Relaxed point defects in Si (P63/mmc)

Each is one defect in a periodic cell, named by the atoms that it adds and removes. Nearby atoms may have rearranged, and its site needn't be the most stable one. Unless it was free, the lattice is the bulk crystal's, which may come from another functional.

One interstitial H atom (HSi48, charge +1), loosely relaxed in r2SCAN:
49
Lattice="7.6651 0 -6.3418 -3.8326 6.6382 -6.3418 3.8326 6.6382 6.3418" pbc="T T T"
Si 3.834 4.4 -9.121
Si 1.862 7.688 -9.104
Si 5.807 7.684 -9.05
Si 3.826 4.411 -6.759
Si 1.906 7.716 -6.732
Si 5.762 7.709 -6.694
Si 7.669 2.184 -6.318
Si 3.82 2.201 -5.968
Si -1.929 5.501 -5.963
Si 1.904 5.499 -5.957
Si -0.009 8.832 -5.95
Si 5.734 5.492 -5.929
Si 3.828 8.822 -5.947
Si 7.672 8.827 -5.936
Si 5.756 12.132 -5.944
H 7.976 2.1 -4.771
Si 3.831 2.205 -3.608
Si -1.934 5.509 -3.594
Si 1.91 5.515 -3.592
Si 5.727 5.506 -3.569
Si -0.006 8.83 -3.58
Si 3.822 8.828 -3.579
Si 7.653 8.829 -3.576
Si 5.747 12.129 -3.58
Si 7.668 2.19 -3.22
Si 1.931 1.073 -2.843
Si -0.004 4.411 -2.816
Si 3.817 4.401 -2.782
Si 1.912 7.721 -2.783
Si 5.739 7.722 -2.783
Si 9.574 7.718 -2.806
Si 0 11.037 -2.783
Si 3.825 11.038 -2.786
Si 7.666 4.467 -2.75
Si 1.974 1.046 -0.487
Si 3.827 4.399 -0.419
Si 7.662 4.408 -0.383
Si -0.003 4.466 -0.445
Si 1.913 7.724 -0.414
Si 5.743 7.721 -0.415
Si 9.526 7.687 -0.438
Si -0.003 11.031 -0.416
Si 3.824 11.037 -0.417
Si 1.925 5.511 0.384
Si 5.735 5.505 0.381
Si 3.826 8.824 0.38
Si 1.926 5.506 2.749
Si 5.741 5.495 2.742
Si 3.827 8.826 2.748

One interstitial H atom (HSi48, atomic moments summing to 0.4 μB), relaxed in r2SCAN:
49
Lattice="7.6651 0 -6.3418 -3.8326 6.6382 -6.3418 3.8326 6.6382 6.3418" pbc="T T T"
Si 3.857 4.431 -9.09
Si 1.945 7.751 -9.089
Si 5.768 7.751 -9.111
Si 3.849 4.455 -6.723
Si 1.899 7.739 -6.721
Si 5.74 7.754 -6.736
Si 7.619 2.185 -5.951
Si 3.8 2.267 -5.889
Si -1.895 5.532 -5.931
Si 1.924 5.529 -5.922
Si 5.766 5.547 -5.92
Si 3.816 8.833 -5.918
Si -0.015 8.861 -5.926
Si 7.665 8.856 -5.946
Si 5.78 12.104 -5.905
Si 7.681 2.224 -3.576
Si -1.9 5.538 -3.561
Si 1.939 5.548 -3.554
Si 0.023 8.859 -3.56
Si 3.869 8.861 -3.55
Si 7.696 8.867 -3.579
Si 3.863 2.23 -3.535
Si 5.774 5.546 -3.546
Si 5.777 12.176 -3.544
Si 1.946 1.113 -2.767
Si 0.026 4.442 -2.769
Si 3.857 4.441 -2.752
Si 1.948 7.759 -2.758
Si 9.648 7.779 -2.843
Si 0.023 11.072 -2.768
Si 3.856 11.074 -2.759
Si 7.696 4.44 -2.75
Si 5.799 7.754 -2.743
H 8.077 6.89 -1.222
Si 9.322 7.591 -0.524
Si 1.891 1.106 -0.4
Si -0.012 4.403 -0.401
Si 3.856 4.435 -0.387
Si 7.684 4.398 -0.377
Si 1.904 7.727 -0.391
Si 5.752 7.768 -0.379
Si 0.035 11.058 -0.402
Si 3.846 11.06 -0.393
Si 1.925 5.505 0.404
Si 5.783 5.547 0.413
Si 3.82 8.844 0.386
Si 3.892 8.882 2.745
Si 1.941 5.544 2.767
Si 5.772 5.539 2.777

One interstitial H atom (HSi96, charge -1), relaxed in r2SCAN:
97
Lattice="0 0 12.6837 11.4977 6.6382 0 0 13.2764 0" pbc="T T T"
Si 0.006 2.211 0.408
Si 1.927 5.525 0.394
Si 5.757 5.536 0.404
Si 9.586 5.535 0.406
Si 0.001 8.858 0.393
Si 3.85 8.858 0.38
Si 7.669 8.852 0.403
Si 1.927 12.171 0.404
Si 5.753 12.168 0.404
Si 9.591 12.173 0.411
Si 3.84 15.488 0.406
Si 7.668 15.49 0.407
Si 3.867 8.867 2.742
Si 0.014 2.226 2.78
Si 1.932 5.538 2.762
Si 5.762 5.538 2.776
Si 9.592 5.539 2.777
Si 0.017 8.856 2.761
Si 7.676 8.851 2.777
Si 1.931 12.173 2.776
Si 5.758 12.174 2.777
Si 9.598 12.176 2.786
Si 3.848 15.488 2.777
Si 7.686 15.49 2.78
Si 1.946 7.76 3.512
Si 0.016 4.445 3.592
Si 3.84 4.426 3.569
Si 7.671 4.428 3.573
Si 5.753 7.747 3.58
Si 9.589 7.749 3.575
Si 0.006 11.066 3.57
Si 3.838 11.063 3.579
Si 7.672 11.065 3.575
Si 1.922 14.384 3.573
Si 5.759 14.384 3.575
Si 9.608 14.384 3.591
H 0.298 6.807 5.071
Si 1.632 7.579 5.802
Si 1.906 1.102 5.944
Si 3.849 4.406 5.945
Si 9.554 7.742 5.945
Si 7.668 11.062 5.947
Si 5.734 14.356 5.945
Si 7.658 17.692 5.943
Si 11.492 17.72 5.945
Si 0.002 4.409 5.953
Si 5.689 7.76 5.955
Si 3.82 10.999 5.954
Si 9.568 14.39 5.952
Si 5.757 5.54 6.732
Si 9.57 5.536 6.737
Si 3.687 8.763 6.699
Si 7.639 8.848 6.729
Si 11.48 8.833 6.741
Si 5.736 12.142 6.731
Si 1.931 12.166 6.731
Si 9.591 12.173 6.739
Si 3.833 15.471 6.737
Si 7.642 15.479 6.741
Si 1.933 5.47 6.765
Si 11.452 15.528 6.766
Si 0.002 2.206 9.111
Si 1.929 5.526 9.124
Si 5.755 5.534 9.104
Si 9.582 5.533 9.109
Si 3.832 8.847 9.07
Si 0.003 8.861 9.125
Si 7.665 8.852 9.102
Si 1.923 12.17 9.104
Si 5.752 12.165 9.103
Si 9.585 12.168 9.109
Si 3.838 15.484 9.109
Si 7.661 15.49 9.111
Si -0.001 4.42 9.913
Si 3.84 4.418 9.914
Si 7.662 4.425 9.914
Si 1.922 7.747 9.911
Si 5.74 7.748 9.897
Si 9.574 7.744 9.912
Si -0.001 11.072 9.916
Si 3.831 11.051 9.896
Si 7.664 11.062 9.914
Si 1.916 14.378 9.913
Si 5.746 14.374 9.913
Si 9.576 14.382 9.911
Si 0.001 4.421 12.284
Si 3.844 4.42 12.283
Si 1.92 7.745 12.282
Si 5.756 7.744 12.267
Si 9.582 7.746 12.284
Si 0.002 11.073 12.284
Si 3.836 11.066 12.266
Si 7.669 11.065 12.288
Si 1.919 14.383 12.285
Si 5.751 14.38 12.285
Si 9.578 14.383 12.281
Si 7.667 17.701 12.285
